Relaxed point defects in Ca4HfZr3S12 (R3)

Each is one defect in a periodic cell, named by the atoms that it adds and removes. Nearby atoms may have rearranged, and its site needn't be the most stable one. Unless it was free, the lattice is the bulk crystal's, which may come from another functional.

P in place of one S atom (Ca12Hf3PS35Zr9, charge +1), loosely relaxed in r2SCAN:
60
Lattice="-10.0111 -5.7799 0 -10.0111 5.7799 0 -3.337 -1.9266 -12.3841" pbc="T T T"
Ca -6.644 -0.013 -11.868
Ca -10.1 -5.77 -11.833
Ca -13.397 -0.055 -11.729
S -14.084 -5.737 -10.811
S -18.015 -3.629 -10.76
S -11.368 -3.543 -10.792
S -21.301 -2.31 -10.84
S -10.791 0.045 -10.799
S -14.71 2.171 -10.781
S -14.616 -2.268 -10.75
S -7.908 -2.242 -10.727
S -17.521 0.025 -10.75
Hf -3.347 -1.93 -9.465
Hf -16.727 -1.953 -9.427
Hf -10.025 -1.924 -9.435
Zr -13.329 -3.897 -9.126
Zr -16.737 1.869 -9.107
Zr -10.046 1.907 -9.141
S -15.531 -3.66 -7.893
S -12.493 -5.897 -7.831
S -8.88 -3.609 -7.804
S -18.708 -2.19 -7.815
S -5.335 -2.202 -7.849
S -12.047 -2.125 -7.833
S -15.928 -0.137 -7.771
S -9.206 -0.1 -7.845
S -12.178 2.224 -7.833
Ca -6.687 -0.112 -6.709
Ca -13.395 0.02 -6.633
Ca -20.007 -0.103 -6.519
Ca -16.594 -2.159 -5.803
Ca -10.011 -1.861 -5.798
Ca -3.425 -1.931 -5.774
S -7.968 1.441 -4.747
S -11.209 -4.045 -4.586
S -7.487 -1.951 -4.578
S -11.355 0.282 -4.604
S -4.702 0.303 -4.612
S -14.135 -1.796 -4.539
S -14.585 1.622 -4.54
S -11.047 4.015 -4.462
P -17.932 -0.244 -4.174
Zr -10.031 1.995 -3.396
Zr -13.429 -3.791 -3.223
Zr -6.656 -3.84 -3.135
Zr -6.711 0.012 -2.988
Zr -10.195 -5.529 -2.907
Zr -13.323 0.068 -2.873
S -18.437 -1.613 -2.572
S -8.745 -3.99 -1.552
S -12.538 -1.972 -1.582
S -2.229 0.258 -1.553
S -8.755 0.628 -1.58
S -5.343 1.672 -1.6
S -11.899 1.807 -1.61
S -5.979 -1.941 -1.533
S -15.377 0.413 -1.466
Ca -9.987 -1.764 -0.471
Ca -3.43 -1.978 -0.401
Ca -16.578 -1.906 -0.438

P in place of one S atom (Ca12Hf3PS35Zr9, charge +3), loosely relaxed in r2SCAN:
60
Lattice="-10.0111 -5.7799 0 -10.0111 5.7799 0 -3.337 -1.9266 -12.3841" pbc="T T T"
Ca -20.012 -0.019 -12.126
Ca -13.265 -0.032 -11.8
Ca -6.666 0.009 -11.83
S -14.079 -5.743 -10.83
S -14.568 -2.255 -10.779
S -17.972 -3.603 -10.715
S -7.844 -2.241 -10.703
S -10.717 0.052 -10.74
S -14.616 2.12 -10.674
S -11.179 -3.778 -10.619
S -21.097 -2.043 -10.582
S -17.691 0.045 -10.562
Hf -16.644 -1.964 -9.393
Hf -9.94 -1.915 -9.38
Hf -3.34 -1.889 -9.415
Zr -13.354 -3.859 -9.129
Zr -6.64 -3.826 -9.026
Zr -9.962 1.883 -9.044
Ca -19.988 -0.029 -8.558
S -12.616 -5.833 -7.769
S -15.458 -3.548 -7.77
S -11.99 -2.153 -7.845
S -5.333 -2.079 -7.802
S -15.835 -0.096 -7.768
S -12.13 2.281 -7.804
S -8.744 -3.487 -7.686
S -18.588 -2.261 -7.703
S -9.238 -0.103 -7.707
Ca -13.267 0.023 -6.695
Ca -6.71 0.031 -6.661
Ca -16.554 -1.92 -5.76
Ca -3.381 -1.883 -5.802
Ca -10.068 -1.957 -5.714
P -19.889 -0.165 -5.195
S -11.17 -4.316 -4.593
S -14.008 -1.872 -4.622
S -7.487 -1.812 -4.573
S -11.288 0.303 -4.556
S -4.677 0.31 -4.615
S -14.52 1.615 -4.634
S -7.903 1.735 -4.553
S -10.997 3.983 -4.375
Zr -13.384 -3.854 -3.185
Zr -6.387 -3.527 -3.17
Zr -9.955 1.823 -3.077
Zr -6.652 0.143 -3.019
Zr -13.284 -0.033 -2.94
Zr -10.122 -5.843 -2.583
S -8.59 -4.015 -1.893
S -15.523 0.281 -1.75
S -12.498 -2.019 -1.596
S -5.698 -1.855 -1.59
S -5.35 1.767 -1.609
S -8.736 0.271 -1.541
S -2.27 0.261 -1.509
S -11.989 1.663 -1.537
S -9.104 3.761 -1.493
Ca -9.98 -1.971 -0.433
Ca -16.609 -1.87 -0.321
Ca -13.277 3.762 -0.24

P in place of one S atom (Ca12Hf3PS35Zr9, charge +2, atomic moments summing to 0.5 μB), relaxed in r2SCAN:
60
Lattice="-10.0111 -5.7799 0 -10.0111 5.7799 0 -3.337 -1.9266 -12.3841" pbc="T T T"
Ca -10.048 -5.701 -12.024
Ca -13.298 -0.108 -11.967
Ca -6.659 -0.055 -11.915
S -17.506 -0.069 -10.892
S -14.072 -5.718 -10.757
S -17.981 -3.665 -10.758
S -11.363 -3.558 -10.797
S -7.979 -2.311 -10.816
S -21.07 -2.167 -10.776
S -14.603 -2.239 -10.792
S -10.825 0.096 -10.77
P -14.755 2.511 -10.213
Hf -10.073 -1.887 -9.472
Hf -16.684 -2.012 -9.419
Hf -2.91 -1.65 -9.362
Zr -13.351 -3.774 -9.163
Zr -17.088 1.662 -9.187
Zr -9.933 1.881 -9.098
S -5.306 -2.368 -8.383
S -15.881 -0.099 -7.877
S -15.484 -3.556 -7.814
S -8.988 -3.576 -7.786
S -18.654 -2.171 -7.795
S -12.031 -2.086 -7.838
S -9.17 -0.13 -7.814
S -12.106 2.297 -7.812
S -12.555 -5.728 -7.647
Ca -13.35 0.043 -6.639
Ca -6.7 0.065 -6.609
Ca -19.999 -0.057 -6.547
Ca -16.642 -1.911 -5.728
Ca -10.06 -1.915 -5.696
Ca -13.257 3.851 -5.633
S -7.447 -1.855 -4.693
S -14.106 -1.86 -4.61
S -18.01 0.194 -4.557
S -4.662 0.229 -4.614
S -11.348 0.277 -4.577
S -14.553 1.636 -4.622
S -7.872 1.652 -4.581
S -11.201 -4.177 -4.531
S -10.778 3.914 -4.545
Zr -6.684 -3.844 -3.315
Zr -13.341 -3.85 -3.248
Zr -10.005 1.917 -3.22
Zr -6.671 0.009 -2.971
Zr -20.015 -0.018 -2.877
Zr -13.358 -0.013 -2.933
S -5.906 -1.994 -1.656
S -15.496 0.324 -1.65
S -8.686 -4.057 -1.64
S -12.59 -2.005 -1.577
S -8.806 0.267 -1.619
S -2.138 0.268 -1.564
S -12.015 1.683 -1.572
S -5.339 1.655 -1.608
S -9.25 3.776 -1.486
Ca -3.439 -1.953 -0.55
Ca -16.644 -1.932 -0.484
Ca -10.05 -1.946 -0.48

P in place of one S atom (Ca28Hf7PS83Zr21, charge -1), relaxed in r2SCAN:
140
Lattice="-3.337 -9.6332 12.3841 -10.0111 -1.9266 -12.3841 6.6741 -7.7065 -12.3841" pbc="T T T"
Hf -3.331 -9.636 -21.827
Ca -3.335 -9.635 -18.15
S -0.817 -9.565 -16.962
S -4.655 -7.49 -16.96
S -4.516 -11.841 -16.95
Zr -6.659 -11.572 -15.649
Zr 0.001 -11.566 -15.641
Zr -3.329 -5.777 -15.64
Zr -3.322 -13.525 -15.292
Zr -6.677 -7.712 -15.308
Zr 0.007 -7.711 -15.305
S -5.475 -13.196 -13.987
S -1.999 -11.765 -13.996
S -5.851 -9.713 -13.992
S 0.84 -9.712 -13.996
S -2.144 -7.426 -13.992
S -5.348 -6.002 -13.992
Ca -6.663 -15.421 -12.804
Ca -3.333 -9.642 -12.807
Ca 3.365 -9.615 -12.823
Ca -6.684 -3.847 -12.831
Ca 0.015 -11.563 -11.951
Ca -6.673 -11.569 -11.948
Ca -3.33 -5.78 -11.947
S -7.475 -17.291 -10.756
S -4.64 -15.174 -10.754
S -7.885 -13.791 -10.768
S -1.215 -13.778 -10.764
S -4.141 -11.508 -10.761
S 2.547 -11.508 -10.774
S -7.975 -9.398 -10.768
S -1.305 -9.405 -10.762
S 5.372 -9.401 -10.757
S -4.547 -8.004 -10.763
S 2.128 -8.011 -10.76
S -7.477 -5.734 -10.77
S -0.795 -5.74 -10.771
S -4.651 -3.62 -10.772
S -7.892 -2.222 -10.764
Hf -3.331 -13.487 -9.442
Hf -6.67 -7.71 -9.448
Hf 0.011 -7.718 -9.448
Zr -6.665 -15.416 -9.127
Zr 3.347 -9.652 -9.124
Zr -3.332 -9.64 -9.124
Zr -6.676 -3.861 -9.137
S -9.157 -11.662 -7.851
S -5.841 -17.432 -7.821
S -8.823 -15.13 -7.831
S -2.156 -15.123 -7.827
S -5.339 -13.686 -7.825
S 1.344 -13.707 -7.831
S -2.499 -11.651 -7.822
S 4.161 -11.669 -7.82
S 1.184 -9.354 -7.826
S -5.489 -9.34 -7.824
S -8.676 -7.914 -7.831
S -1.996 -7.919 -7.827
S 4.672 -7.917 -7.825
S -5.844 -5.872 -7.831
S 0.83 -5.882 -7.826
S -8.827 -3.565 -7.824
S -2.155 -3.571 -7.834
S -5.344 -2.141 -7.837
Ca -3.328 -17.347 -6.616
Ca 0.02 -11.585 -6.606
Ca -6.666 -11.548 -6.592
Ca -10.014 -5.785 -6.603
Ca -3.33 -5.793 -6.616
Ca 3.34 -5.782 -6.613
Ca -9.998 -13.489 -5.768
Ca -3.331 -13.492 -5.765
Ca -6.673 -7.705 -5.763
Ca 0.005 -7.716 -5.767
Ca -3.352 -1.937 -5.771
Ca 3.372 -13.558 -5.75
P -11.338 -11.289 -4.66
S -1.331 -17.133 -4.579
S -4.529 -15.712 -4.581
S 2.085 -15.741 -4.631
S -7.477 -13.414 -4.574
S -0.822 -13.424 -4.566
S -4.636 -11.358 -4.567
S 2.042 -11.373 -4.575
S -7.822 -9.91 -4.552
S -1.179 -9.933 -4.58
S -4.149 -7.65 -4.58
S -10.808 -7.609 -4.582
S 2.521 -7.641 -4.58
S -7.987 -5.56 -4.579
S -1.318 -5.583 -4.577
S -4.53 -4.161 -4.583
S 2.144 -4.155 -4.58
S -0.857 -1.884 -4.58
Zr -10.064 -9.698 -3.286
Zr -3.324 -9.648 -3.257
Zr -0.002 -3.836 -3.264
Zr 0.024 -15.45 -3.239
Zr 0.013 -11.579 -2.93
Zr -6.681 -11.548 -2.917
Zr -3.327 -5.792 -2.928
S 1.208 -17.035 -1.611
S -2.028 -15.639 -1.603
S -5.838 -13.571 -1.607
S 0.831 -13.567 -1.606
S -8.788 -11.267 -1.582
S -2.125 -11.273 -1.603
S -5.328 -9.856 -1.6
S 1.329 -9.855 -1.618
S -12.018 -9.848 -1.57
S -9.195 -7.763 -1.576
S -2.505 -7.789 -1.608
S -5.473 -5.5 -1.612
S 1.196 -5.501 -1.61
S -2.016 -4.085 -1.605
S 0.81 -2.014 -1.613
Ca -3.322 -13.494 -0.426
Ca -6.683 -7.718 -0.433
Ca 0.012 -7.715 -0.42
Ca 0.014 -15.433 0.421
Ca -10.007 -9.629 0.427
Ca -3.332 -9.638 0.441
Ca 0.004 -3.854 0.428
S -1.302 -13.267 1.614
S -4.548 -11.862 1.619
S -7.472 -9.587 1.614
S -0.798 -9.592 1.615
S -4.65 -7.472 1.611
S -1.209 -6.08 1.616
Hf -6.674 -11.57 2.929
Hf 0.009 -11.573 2.932
Hf -3.331 -5.79 2.93
Zr -6.673 -7.71 3.249
Zr -3.329 -13.501 3.251
Zr 0.006 -7.718 3.257
S -1.989 -11.794 4.545
S -2.162 -7.442 4.531
S -5.874 -9.731 4.551
Ca -3.357 -9.685 5.745
Zr -3.232 -9.61 9.376

P in place of one S atom (Ca28Hf7PS83Zr21, atomic moments summing to 0.5 μB), relaxed in r2SCAN:
140
Lattice="-3.337 -9.6332 12.3841 -10.0111 -1.9266 -12.3841 6.6741 -7.7065 -12.3841" pbc="T T T"
Hf -3.339 -9.639 -21.833
Ca -3.338 -9.637 -18.157
S -4.533 -11.86 -16.97
S -0.818 -9.563 -16.968
S -4.661 -7.487 -16.979
Zr -3.339 -5.783 -15.653
Zr -6.675 -11.563 -15.648
Zr 0.002 -11.56 -15.647
Zr -3.336 -13.483 -15.306
Zr -6.674 -7.707 -15.322
Zr -0.002 -7.703 -15.315
S -5.483 -13.192 -13.995
S -2.013 -11.766 -14.001
S -5.856 -9.706 -14
S 0.818 -9.705 -13.998
S -2.148 -7.42 -14.001
S -5.35 -6.004 -14.001
Ca -6.669 -15.422 -12.806
Ca -3.339 -9.634 -12.807
Ca 3.338 -9.635 -12.81
Ca -6.671 -3.867 -12.799
Ca -3.332 -5.783 -11.952
Ca -6.675 -11.566 -11.949
Ca 0.006 -11.555 -11.946
S -7.483 -17.29 -10.76
S -4.648 -15.168 -10.761
S -7.886 -13.792 -10.781
S -1.214 -13.772 -10.761
S -4.143 -11.504 -10.768
S 2.539 -11.518 -10.764
S -7.98 -9.402 -10.767
S -1.311 -9.397 -10.77
S 5.363 -9.4 -10.772
S -4.551 -8.003 -10.769
S 2.122 -8.009 -10.77
S -7.486 -5.737 -10.764
S -0.797 -5.737 -10.777
S -4.652 -3.627 -10.763
S -7.899 -2.239 -10.765
Hf -6.67 -7.715 -9.451
Hf 0.004 -7.715 -9.454
Hf -3.338 -13.481 -9.446
Zr -6.665 -15.417 -9.132
Zr -3.334 -9.636 -9.133
Zr 3.339 -9.643 -9.133
Zr -6.681 -3.864 -9.124
S -8.842 -15.151 -7.864
S -9.15 -11.669 -7.864
S -5.845 -17.434 -7.831
S -2.166 -15.118 -7.831
S -5.349 -13.681 -7.831
S 1.336 -13.692 -7.831
S 4.167 -11.657 -7.828
S -2.513 -11.648 -7.826
S -5.485 -9.339 -7.828
S 1.18 -9.349 -7.833
S -8.667 -7.927 -7.823
S -1.998 -7.919 -7.834
S 4.671 -7.924 -7.829
S -5.839 -5.878 -7.835
S 0.824 -5.879 -7.835
S -8.837 -3.567 -7.825
S -2.151 -3.558 -7.83
S -5.349 -2.14 -7.836
Ca -3.333 -17.343 -6.623
Ca -0.001 -11.566 -6.618
Ca -6.665 -11.543 -6.607
Ca -10.004 -5.794 -6.621
Ca -3.326 -5.789 -6.629
Ca 3.332 -5.8 -6.631
Ca -9.971 -13.527 -5.85
Ca -3.339 -13.493 -5.778
Ca 3.344 -13.493 -5.776
Ca -6.654 -7.697 -5.774
Ca -0.001 -7.715 -5.779
Ca -3.364 -1.944 -5.768
S -1.327 -17.122 -4.583
S -4.539 -15.71 -4.591
S 2.132 -15.706 -4.609
S -7.485 -13.409 -4.587
S -0.829 -13.412 -4.576
P -11.309 -11.309 -4.619
S -4.635 -11.347 -4.582
S 2.019 -11.345 -4.584
S -1.19 -9.926 -4.584
S -10.82 -7.657 -4.577
S -4.138 -7.64 -4.582
S 2.516 -7.638 -4.586
S -7.997 -5.567 -4.577
S -1.317 -5.572 -4.591
S -4.54 -4.167 -4.592
S 2.147 -4.146 -4.605
S -0.863 -1.856 -4.562
S -7.817 -9.889 -4.546
Zr 0.003 -15.418 -3.26
Zr -3.324 -9.636 -3.255
Zr 0.004 -3.847 -3.292
Zr -9.955 -9.595 -3.191
Zr -6.648 -11.558 -2.938
Zr 0.005 -11.561 -2.929
Zr -3.326 -5.782 -2.931
S 0.86 -1.986 -1.667
S 1.171 -17.032 -1.601
S -2.027 -15.625 -1.619
S -5.848 -13.57 -1.618
S 0.823 -13.56 -1.615
S -8.809 -11.289 -1.611
S -2.13 -11.268 -1.606
S -12.013 -9.852 -1.571
S -5.336 -9.86 -1.602
S 1.321 -9.846 -1.616
S -2.51 -7.778 -1.608
S -5.466 -5.478 -1.607
S 1.198 -5.482 -1.623
S -2.002 -4.065 -1.621
S -9.199 -7.727 -1.539
Ca -3.336 -13.487 -0.431
Ca -6.65 -7.7 -0.418
Ca 0.01 -7.697 -0.422
Ca -0.004 -15.412 0.435
Ca -3.327 -9.641 0.441
Ca 0.002 -3.848 0.421
Ca -10.02 -9.64 0.472
S -1.314 -13.254 1.596
S -4.554 -11.861 1.615
S -7.47 -9.581 1.609
S -0.796 -9.579 1.606
S -4.64 -7.479 1.627
S -1.204 -6.071 1.632
Hf -6.677 -11.568 2.929
Hf 0.005 -11.569 2.905
Hf -3.327 -5.791 2.942
Zr -3.334 -13.499 3.243
Zr -6.679 -7.703 3.254
Zr 0.01 -7.717 3.26
S -1.991 -11.784 4.526
S -5.893 -9.729 4.562
S -2.155 -7.451 4.568
Ca -3.388 -9.707 5.739
Zr -3.348 -9.596 9.46
